Relaxed structures: amorphous In88Ga6Si6 oxide

A learned potential made each cell by melting and quenching, and DFT then relaxed it at 0 K.

A cell of the glass, with its volume free (Ga2In34O60Si3), relaxed in r2SCAN+rVV10:
99
Lattice="10.9099 0 0 0 10.9099 0 0 0 10.9099" pbc="T T T"
In 0.361 9.469 0.019
In 2.532 1.163 0.075
In 10.833 4.179 0.078
O 9.575 10.838 0.085
O 6.897 0.381 0.478
O 1.884 8.061 0.483
O 7.81 8.388 0.523
Ga 4.763 3.694 0.711
In 2.998 6.158 0.725
In 6.117 6.964 0.66
O 1.252 0.047 1.235
In 7.534 2.465 1.335
O 1.338 4.948 1.288
O 3.377 2.54 1.365
O 4.847 5.393 1.497
In 9.145 6.888 1.636
In 5.35 10.292 1.563
O 10.303 8.669 1.724
O 5.021 8.312 1.895
In 8.717 10.197 1.939
O 5.756 3.066 2.298
O 7.273 6.525 2.488
O 8.297 4.017 2.715
O 2.809 6.833 2.711
In 1.207 8.109 2.747
O 8.243 1.198 2.833
O 0.071 2.554 2.783
O 6.984 9.798 2.968
In 0.736 0.568 3.141
O 10.708 6.466 3.229
O 4.76 0.552 3.316
In 0.829 4.488 3.257
In 3.906 2.625 3.422
In 6.441 4.736 3.503
In 6.216 7.963 3.69
O 1.886 9.761 3.738
O 9.907 10.275 3.83
In 9.226 2.697 4.041
O 2.795 4.584 3.996
Si 3.406 6.134 4.062
O 5.027 6.248 4.222
In 6.693 0.478 4.279
O 2.275 1.521 4.374
O 8.447 8.086 4.488
O 5.137 3.552 4.811
In 3.506 10.472 4.789
O 10.338 4.336 4.961
In 9.644 6.421 5.07
O 5.287 9.291 5.104
Si 9.192 9.445 5.054
O 2.659 7.082 5.151
O 7.471 2.12 5.365
O 7.664 5.591 5.408
O 10.263 1.597 5.603
O 7.977 10.326 5.786
Ga 1.163 1.59 5.88
O 10.26 8.848 6.108
O 4.577 0.839 6.275
In 5.694 2.685 6.52
O 1.71 10.817 6.51
O 0.034 6.208 6.756
In 8.552 1.204 6.943
Si 7.249 5.792 6.965
In 2.102 6.628 6.998
O 1.463 2.896 7.104
In 10.608 4.093 7.059
In 5.857 9.117 7.069
O 6.332 7.091 7.347
O 6.312 4.523 7.51
O 3.388 5.164 7.612
In 0.357 9.615 7.731
In 3.23 0.338 7.847
O 8.613 5.633 7.887
O 3.947 9.302 7.895
O 6.822 1.923 8.127
O 9.312 2.89 8.129
O 9.673 0.079 8.277
O 1.501 7.904 8.464
O 6.636 10.112 8.681
In 2.413 3.652 8.823
In 4.956 5.724 8.854
In 10.327 6.618 8.897
O 0.572 4.839 8.996
O 3.72 1.875 9.111
In 7.667 3.894 9.263
O 10.023 8.6 9.322
O 1.624 10.508 9.389
In 5.754 0.98 9.689
In 10.141 1.52 9.692
In 3.135 8.841 9.79
In 8.245 9.625 9.802
O 6.679 5.615 10.034
O 1.019 2.453 10.17
O 3.653 4.533 10.24
O 4.36 7.238 10.191
O 6.156 2.93 10.561
O 4.161 10.63 10.728
O 9.035 2.996 10.787
O 9.688 5.92 10.821

A cell of the glass, with its volume free (Ga2In36O61Si2), relaxed in r2SCAN+rVV10:
101
Lattice="10.9494 0 0 0 10.9494 0 0 0 10.9494" pbc="T T T"
O 1.704 7.334 0.061
Ga 8.542 5.738 0.28
O 4.963 0.588 0.83
O 10.152 1.21 0.768
In 5.009 4.206 0.894
O 6.736 3.124 1.036
O 3.575 5.564 1.005
In 1.041 0.279 1.069
O 1.461 3.877 1.125
In 3.627 7.571 1.087
In 10.533 3.226 1.177
In 0.102 7.877 1.288
O 7.213 10.028 1.377
In 7.998 0.998 1.548
O 5.697 7.566 1.682
O 8.386 5.804 2.137
O 4.02 2.605 2.156
In 7.601 8.161 2.177
Si 4.849 1.182 2.347
O 1.183 9.615 2.291
O 8.983 2.835 2.49
O 9.539 8.489 2.522
O 1.043 1.733 2.657
Ga 2.29 3.141 2.76
O 0.414 6.403 2.79
In 7.321 4.047 2.903
O 6.335 1.437 3.085
O 3.368 7.976 3.134
O 5.441 4.931 3.174
O 8.969 0.219 3.326
O 4.133 0.205 3.415
In 5.234 7.037 3.736
O 2.533 4.683 3.78
In 2.616 9.864 3.807
In 9.761 5.678 3.913
In 10.24 1.823 3.986
In 1.976 6.689 4.131
O 6.828 8.263 4.194
In 10.15 9.415 4.217
O 10.827 3.812 4.306
In 7.278 0.314 4.676
O 7.939 4.877 4.712
O 2.899 2.458 4.773
O 1.198 8.634 4.844
In 4.33 4.265 4.88
O 0.149 0.152 5.235
O 9.628 7.354 5.224
O 4.004 6.433 5.325
O 8.537 1.89 5.51
In 1.444 3.868 5.682
O 8.599 9.939 5.719
In 4.148 1.314 5.927
O 3.243 10.31 5.911
O 5.573 3.005 6.04
O 1.28 6.033 6.049
In 7.766 8.029 6.063
O 5.956 0.143 6.381
In 7.94 3.719 6.436
In 1.345 9.547 6.695
In 9.722 0.627 6.771
O 3.234 4.263 6.838
O 0.68 2.472 7.023
O 9.786 4.67 6.971
In 10.473 6.62 7.091
O 5.965 7.878 7.108
In 2.996 6.329 7.337
In 4.667 9.422 7.314
O 8.523 7.155 7.872
O 2.834 8.448 7.862
O 0.654 0.123 8.02
O 3.047 1.49 7.973
In 4.822 3.875 8.139
O 6.926 4.524 8.073
O 0.149 8.374 8.054
Si 1.433 1.576 8.173
O 8.982 2.198 8.246
In 6.964 0.572 8.387
O 8.781 10.429 8.366
In 10.561 3.804 8.637
O 1.157 5.276 8.775
O 4.454 5.909 8.779
In 6.505 6.633 8.811
O 5.805 2.212 8.965
O 5.231 10.547 9.024
In 9.242 8.534 9.355
O 0.72 2.197 9.538
In 1.876 9.038 9.741
In 9.876 0.668 9.767
In 7.451 3.264 9.908
In 4.039 1.284 9.974
O 7.177 8.307 9.966
O 3.817 3.444 10.143
O 2.304 0.14 10.398
O 7.835 1.146 10.383
O 9.415 4.128 10.529
In 2.239 5.036 10.488
O 3.93 8.822 10.512
O 10.806 9.694 10.546
O 6.861 5.362 10.561
O 9.682 7.068 10.805
In 5.802 9.58 10.907

A cell of the glass, with its volume free (Ga2In34O60Si3), relaxed in r2SCAN+rVV10:
99
Lattice="10.8825 0 0 0 10.8825 0 0 0 10.8825" pbc="T T T"
In 9.788 1.551 0.027
O 6.508 0.267 0.067
In 6.273 6.73 0.411
In 7.996 9.529 0.441
In 2.247 1.632 0.601
O 5.846 3.165 0.601
O 2.371 7.462 0.563
In 0.367 7.881 0.709
O 0.437 2.793 0.767
O 4.326 5.369 0.864
In 4.947 10.063 1.195
O 8.702 2.955 1.292
O 8.939 0.232 1.456
Si 4.642 3.856 1.462
In 7.044 1.652 1.641
O 9.347 8.246 1.554
O 0.049 5.71 1.653
O 3.31 3.017 1.778
O 6.491 8.543 1.764
O 7.142 5.772 2.108
In 3.527 7.001 2.161
O 2.521 0.614 2.349
O 0.762 9.048 2.495
O 5.455 0.709 2.691
O 4.054 8.935 2.71
In 8.884 6.643 2.822
In 9.878 10.053 3.044
In 9.694 2.781 3.142
O 5.074 3.969 3.053
Si 0.78 5.422 3.093
O 2.366 5.676 3.239
In 2.355 9.808 3.52
In 3.691 1.792 3.636
O 7.592 2.279 3.676
O 0.567 3.904 3.653
In 6.952 4.338 3.76
O 10.495 1.053 3.89
O 4.755 6.637 3.903
In 6.121 8.303 3.872
O 7.928 9.791 3.898
O 10.804 6.509 3.999
O 8.928 4.677 4.055
Ga 4.168 4.995 4.455
In 6.819 0.543 4.667
O 7.999 7.23 4.722
O 2.482 0.409 5.036
O 3.214 3.514 5.035
O 10.473 9.458 5.056
O 5.066 1.474 5.31
O 2.587 8.597 5.315
O 5.646 9.678 5.357
In 0.716 7.763 5.46
O 5.801 4.583 5.573
In 1.245 3.98 5.663
In 0.386 0.485 5.765
In 9.046 5.689 5.932
In 8.539 9.116 5.898
O 8.363 0.408 6.248
O 1.941 6.034 6.151
In 4.017 10.613 6.369
O 0.917 2.235 6.702
In 4.762 2.911 6.727
O 10.558 4.619 6.846
In 3.49 7.358 6.784
O 5.499 7.231 7.031
O 10.202 7.262 6.981
Ga 5.93 5.509 7.425
O 4.168 4.699 7.588
O 7.781 5.384 7.581
O 0.391 10.295 7.56
O 3.578 1.383 7.696
O 7.928 8.529 7.715
O 3.759 9.198 7.898
In 0.822 6.004 8.07
In 7.853 0.849 8.181
O 6.017 10.753 8.212
O 6.188 2.563 8.355
In 1.851 2.368 8.504
In 5.977 8.7 8.512
O 2.714 6.81 8.75
In 8.799 6.911 8.837
Si 0.124 10.417 9.121
O 8.704 2.335 9.341
O 1.368 4.331 9.291
In 4.884 1.175 9.461
O 5.802 5.482 9.516
In 3.589 5.012 9.605
O 9.414 10.529 9.595
O 0.778 0.974 9.716
In 7.242 3.84 9.698
O 10.7 6.672 9.831
In 2.947 8.74 9.819
O 3.418 2.783 9.966
O 0.871 9.272 9.999
O 7.517 7.934 10.119
O 8.642 5.206 10.283
O 4.936 8.346 10.428
O 3.546 10.857 10.639
In 10.583 4.601 10.743

A cell of the glass, with its volume free (Ga2In36O61Si2), relaxed in r2SCAN+rVV10:
101
Lattice="11.0645 0 0 0 11.0645 0 0 0 11.0645" pbc="T T T"
In 5.733 3.443 0.308
O 9.152 5.757 0.276
O 11.043 3.815 0.631
O 8.495 0.059 0.673
O 0.998 9.605 0.821
O 3.897 6.511 0.866
In 2.53 8.048 0.896
In 4.342 0.036 0.963
O 0.208 1.194 0.988
O 6.3 5.064 1.342
In 0.183 5.767 1.308
In 5.733 7.281 1.544
O 4.13 3.097 1.651
O 5.061 9.307 1.9
Ga 10.573 2.591 1.979
O 8.741 2.87 1.98
O 7.708 7.163 2.143
In 8.203 5.005 2.18
In 3.764 5.012 2.316
O 5.938 0.888 2.416
In 8.023 0.96 2.457
O 3.135 0.438 2.651
O 1.784 5.543 2.744
In 1.353 10.308 2.792
O 2.341 8.472 2.937
O 10.078 5.989 3.065
In 4.399 2.038 3.435
O 4.991 6.558 3.427
O 7.919 9.866 3.446
O 10.802 0.436 3.504
In 5.866 10.163 3.621
O 11.039 3.199 3.718
In 8.795 7.708 3.733
O 4.452 4.044 4.173
O 7.753 4.42 4.167
In 0.596 5.252 4.392
In 3.539 7.662 4.399
O 10.39 8.735 4.479
O 8.348 1.371 4.575
In 0.984 1.563 4.787
In 9.359 10.555 4.831
In 6.067 5.377 4.917
O 5.388 0.799 5.056
O 1.727 10.488 5.109
O 2.982 1.9 5.174
In 9.201 3.271 5.172
O 4.769 9.248 5.189
O 7.624 7.011 5.453
O 2.024 7.433 5.819
In 3.609 10.98 5.826
O 1.903 4.601 5.902
O 10.19 5.041 5.953
In 3.729 3.664 6.131
O 4.756 6.687 6.119
In 0.658 8.96 6.151
In 7.031 1.116 6.312
O 0.02 2.423 6.37
O 7.538 10.089 6.405
O 5.776 3.964 6.511
In 6.222 8.28 6.586
O 10.353 10.608 6.69
O 8.444 2.572 7.073
In 8.961 6.321 7.085
O 10.316 7.927 7.343
In 0.636 4.25 7.487
In 3.226 7.156 7.542
O 3.313 10.893 7.848
In 10.327 1.276 7.929
In 8.94 9.48 7.988
O 3.311 2.897 8.112
O 7.661 7.836 8.126
O 6.218 1.562 8.172
In 6.825 3.645 8.265
O 4.834 8.301 8.256
O 1.765 8.6 8.401
O 2.721 5.399 8.465
O 8.043 5.289 8.713
O 10.649 5.558 8.711
In 4.387 1.186 8.988
O 8.969 0.189 9.062
O 11.026 2.894 9.079
Si 3.442 4.152 9.226
O 0.596 0.113 9.35
In 0.201 7.466 9.27
Ga 2.247 10.234 9.288
O 5.053 4.269 9.521
O 5.912 10.304 9.606
Si 5.186 8.882 9.74
In 9.538 4.138 10.037
O 9.61 8.613 10.011
In 7.329 0.81 10.121
In 8.024 7.071 10.123
O 7.702 2.983 10.193
O 2.931 0.617 10.453
O 2.634 3.688 10.517
O 3.696 9.163 10.457
In 1.337 2.111 10.587
O 6.136 7.827 10.575
O 5.454 1.458 10.854
O 1.116 6.883 10.991
In 10.362 10.51 10.983
